Relaxed surfaces of Li3In7P8 (I-4m2)

Miller indices refer to the conventional cell with roughly a = 8.4 Å, c = 11.9 Å. A slab's termination, or an adsorbate's site, needn't be the most stable one. Unless it was free, the lattice is the bulk crystal's, which may come from another functional.

A (100) slab (21 In, 9 Li and 24 P atoms), relaxed in r2SCAN+rVV10:
54
Lattice="8.3729 0 0 0 11.7083 0 0 0 27.0247" pbc="T T F"
P 0 1.135 6.953
P 4.186 1.49 7.221
In 1.911 2.507 7.679
In 6.462 2.507 7.679
Li 4.186 8.769 8.939
P 2.138 4.506 9.236
P 6.235 4.506 9.236
P 2.131 10.153 9.175
P 6.242 10.153 9.175
Li 4.186 3.04 9.307
In 0 11.579 9.284
In 4.186 11.679 9.326
Li 4.186 5.743 9.63
In 0 5.605 9.862
P 4.186 7.383 11.328
P 0 1.44 11.415
P 4.186 1.56 11.405
In 2.035 2.962 11.385
In 6.338 2.962 11.385
In 2.227 9.002 11.428
In 6.146 9.002 11.428
P 0 7.537 11.453
Li 0 0.117 13.512
In 4.186 0.053 13.512
Li 0 2.803 13.512
P 2.084 4.472 13.512
P 6.289 4.472 13.512
In 0 5.995 13.512
In 4.186 6.075 13.512
Li 0 9.097 13.512
P 2.025 10.447 13.512
P 6.348 10.447 13.512
P 0 1.44 15.61
P 4.186 1.56 15.619
In 2.035 2.962 15.64
In 6.338 2.962 15.64
P 0 7.537 15.572
In 2.227 9.002 15.597
In 6.146 9.002 15.597
P 4.186 7.383 15.697
In 0 5.605 17.163
Li 4.186 5.743 17.394
Li 4.186 3.04 17.717
In 0 11.579 17.74
In 4.186 11.679 17.699
P 2.138 4.506 17.789
P 6.235 4.506 17.789
P 2.131 10.153 17.85
P 6.242 10.153 17.85
Li 4.186 8.769 18.086
In 1.911 2.507 19.346
In 6.462 2.507 19.346
P 4.186 1.49 19.803
P 0 1.135 20.072

A (101) slab (28 In, 12 Li and 32 P atoms), relaxed in r2SCAN+rVV10 with the first 28 atoms held:
72
Lattice="8.3261 0 0 -0.0938 14.475 0 0 0 27.9674" pbc="T T F"
Li 6.137 3.57 12.393
Li 1.927 10.807 12.393
P 2.237 1.301 13.123
P 6.353 8.538 13.123
P 6.183 1.248 13.199
P -0.024 4.829 13.152
P 4.141 4.758 13.199
P 1.973 8.485 13.199
P -0.068 11.996 13.199
P 4.092 12.066 13.152
In 0.047 2.33 13.903
In 6.165 6.126 13.903
In 4.163 9.568 13.903
In 1.955 13.364 13.903
Li 4.21 2.449 13.987
In 2.112 6.072 13.981
Li 0 9.686 13.987
In 6.229 13.309 13.981
Li 2.283 1.328 15.581
Li 6.399 8.566 15.581
P 4.278 2.489 16.426
P 0.068 9.726 16.426
P 0.118 2.469 16.509
P 6.32 6.12 16.509
P 4.234 9.706 16.509
P 2.111 13.357 16.509
P 2.099 6.064 16.588
P 6.216 13.302 16.588
Li 2.072 6.015 8.49
In 2.014 13.145 8.502
Li 6.231 5.948 8.638
Li 6.181 13.226 8.593
P 2.091 3.663 9.522
P 4.161 7.188 9.507
P 6.204 10.845 9.489
P -0.019 7.169 9.553
P -0.033 14.391 9.591
P 4.06 14.368 9.64
P 6.21 3.667 9.772
P 1.998 10.856 9.813
In 6.224 8.46 10.528
In 6.275 1.268 10.573
In 2.097 1.358 10.579
In 0.066 4.794 10.593
In 2.083 8.261 10.591
In 4.235 11.942 10.64
In 4.055 4.863 10.66
In 8.11 12.015 10.7
In 2.12 10.944 17.327
In 6.329 3.659 17.356
In 4.194 7.284 17.353
In 0.068 7.376 17.402
In 6.337 10.939 17.434
In 0.079 0.04 17.457
In 2.241 3.567 17.524
In 4.28 0.132 17.586
Li 1.996 5.904 19.17
P 6.591 3.656 19.931
P 2.236 11.118 19.925
P 0.336 0.208 20.024
P 4.191 7.197 20.011
P 6.127 11.02 20.041
P 4.031 0.245 20.093
In 6.305 1.101 20.143
P 2.052 3.604 20.062
P 0.073 7.198 20.072
In 6.323 8.578 20.146
In -0.014 12.216 20.14
In 4.302 4.425 20.214
In 2.084 8.699 20.205
Li 4.187 12.39 20.565
Li 0.128 4.836 20.847

A (101) slab (28 In, 12 Li and 32 P atoms), relaxed in r2SCAN+rVV10 with the first 28 atoms held:
72
Lattice="8.3261 0 0 -0.0938 14.475 0 0 0 27.9674" pbc="T T F"
Li 6.137 3.57 12.393
Li 1.927 10.807 12.393
P 2.237 1.301 13.123
P 6.353 8.538 13.123
P 6.183 1.248 13.199
P -0.024 4.829 13.152
P 4.141 4.758 13.199
P 1.973 8.485 13.199
P -0.068 11.996 13.199
P 4.092 12.066 13.152
In 0.047 2.33 13.903
In 6.165 6.126 13.903
In 4.163 9.568 13.903
In 1.955 13.364 13.903
Li 4.21 2.449 13.987
In 2.112 6.072 13.981
Li 0 9.686 13.987
In 6.229 13.309 13.981
Li 2.283 1.328 15.581
Li 6.399 8.566 15.581
P 4.278 2.489 16.426
P 0.068 9.726 16.426
P 0.118 2.469 16.509
P 6.32 6.12 16.509
P 4.234 9.706 16.509
P 2.111 13.357 16.509
P 2.099 6.064 16.588
P 6.216 13.302 16.588
Li 2.072 6.008 8.481
In 2.012 13.144 8.493
Li 6.229 5.939 8.626
Li 6.181 13.219 8.586
P 2.091 3.663 9.52
P 4.16 7.19 9.509
P 6.206 10.843 9.487
P -0.02 7.17 9.551
P -0.029 14.394 9.611
P 4.055 14.369 9.652
P 6.209 3.666 9.766
P 1.999 10.859 9.811
In 6.224 8.456 10.529
In 6.273 1.268 10.571
In 2.099 1.363 10.584
In 0.066 4.794 10.592
In 2.08 8.258 10.591
In 4.238 11.937 10.641
In 4.053 4.864 10.66
In 8.109 12.01 10.702
In 2.121 10.942 17.328
In 6.329 3.657 17.364
In 4.195 7.282 17.36
In 0.068 7.376 17.403
In 6.338 10.939 17.433
In 0.08 0.038 17.459
In 2.237 3.568 17.517
In 4.278 0.132 17.593
Li 1.995 5.899 19.178
P 6.59 3.636 19.938
P 2.261 11.117 19.925
P 0.36 0.201 20.024
P 4.193 7.175 20.015
P 6.132 11.024 20.039
P 4.013 0.285 20.095
In 6.32 1.064 20.143
P 2 3.598 20.052
P 0.076 7.22 20.069
In 6.311 8.579 20.143
In 0.005 12.206 20.137
In 4.278 4.339 20.216
In 2.106 8.699 20.2
Li 4.204 12.428 20.532
Li 0.1 4.868 20.851

A (213) slab (28 In, 12 Li and 32 P atoms), relaxed in r2SCAN+rVV10 with the first 27 atoms held:
72
Lattice="8.3261 0 0 -4.1161 18.2428 0 0 0 25.9528" pbc="T T F"
Li 2.189 16.788 11.482
P 2.006 9.162 11.646
P 6.227 9.14 11.74
P 0.024 18.239 11.716
P 4.185 18.191 11.786
In 6.278 1.481 11.928
In 2.004 1.459 12.02
In 4.116 10.579 12.028
In -0.047 10.72 12.061
Li 6.043 4.37 12.574
P 4.048 5.762 12.925
P -0.118 5.774 13.009
P -2.237 14.956 13.006
P 2.143 14.935 13.096
In -0.047 16.202 13.346
In 2.019 7.22 13.386
Li 4.116 16.343 13.379
In 6.071 7.198 13.478
Li -2.02 10.073 14.184
P 6.122 2.447 14.348
P 2.017 2.425 14.442
P 4.14 11.525 14.418
P -0.025 11.477 14.488
In -2.049 13.009 14.63
In -0.094 3.865 14.73
In 2.004 12.988 14.722
In 4.069 4.006 14.763
Li -2.086 17.306 6.94
P -0.009 0.727 7.47
P 4.032 0.735 7.534
Li 2.211 5.15 8.31
In 6.195 1.704 8.371
In 1.983 1.805 8.52
P 4.11 6.783 8.574
P 0.016 6.588 8.806
Li 2.073 12.051 8.772
P -2.097 15.688 8.818
P 2.101 15.719 9.064
In -0.033 17.051 9.36
In 4.214 17.114 9.398
In 6.173 7.582 9.681
In 2.114 7.724 9.664
P -0.015 12.374 10.17
P 6.091 3.425 10.253
P 4.077 12.38 10.265
P 2.182 3.476 10.373
Li 4.145 4.957 10.447
In -0.035 4.668 10.543
In -2.121 13.838 10.6
In 2.008 13.854 10.848
Li -2.24 15.914 15.258
P 4.07 17.359 15.647
P 1.708 8.321 15.745
In 3.925 9.381 15.715
P -0.063 17.282 15.725
P 6.192 8.308 15.906
In 6.114 0.523 16.203
In 1.958 0.436 16.266
Li -0.141 9.825 16.26
In 6.162 6.016 16.873
In 1.953 6.169 16.895
In 3.928 15.205 16.916
Li 2.034 3.207 17.012
In 0.007 15.069 16.968
P -2.212 13.879 17.078
P -0.081 4.679 17.26
P 4.029 4.789 17.277
P 2.021 13.632 17.265
P 2.171 1.377 18.608
In -0.188 1.758 18.632
P 5.887 1.039 18.656
Li 4.205 2.744 18.768

A (112) slab (21 In, 9 Li and 24 P atoms), relaxed in r2SCAN+rVV10 with the first 18 atoms held:
54
Lattice="8.3261 0 0 0 11.841 0 0 0 24.928" pbc="T T F"
P 6.09 4.485 11.335
P 2.006 10.374 11.333
In 4.116 0 11.381
In 8.279 0.145 11.381
P 2.143 4.485 11.427
In 8.279 5.775 11.381
Li 4.116 5.921 11.381
P 6.227 10.374 11.429
Li 6.043 5.921 13.329
In 6.278 2.96 13.36
P 4.048 7.356 13.354
P 8.208 7.387 13.433
P 4.14 1.467 13.492
In 2.004 2.96 13.455
In 2.019 8.881 13.47
Li 6.306 0 13.595
P 8.301 1.436 13.571
In 6.071 8.881 13.564
P 6.214 4.245 7.003
P 6.389 10.081 6.95
P 1.943 10.389 7.064
Li 8.151 11.699 7.249
P 2.141 4.439 7.264
In 4.262 11.122 7.408
In 8.235 5.533 7.649
In 4.326 5.689 7.737
Li 1.935 0.094 8.939
In 2.105 8.932 9.065
In 6.235 8.955 9.146
P 4.117 1.394 9.231
P 8.265 1.449 9.211
In 6.203 2.927 9.251
In 2.011 2.955 9.367
Li 2.148 6.019 9.437
P 8.319 7.413 9.371
P 4.17 7.464 9.495
P 6.132 4.447 15.54
In 4.073 6.035 15.543
P 1.827 10.491 15.543
P 1.998 4.538 15.57
In 8.209 5.97 15.568
In 4.036 11.739 15.573
P 6.235 10.421 15.658
Li 8.2 0.146 15.753
In 1.911 2.613 17.133
In 2.024 8.57 17.057
In 6.174 2.468 17.155
In 6.133 8.486 17.203
P 3.993 1.314 17.759
P 8.284 7.272 17.808
P 4.027 7.237 17.855
Li 1.829 11.698 17.912
P 8.257 1.476 18.053
Li 1.956 5.764 18.076
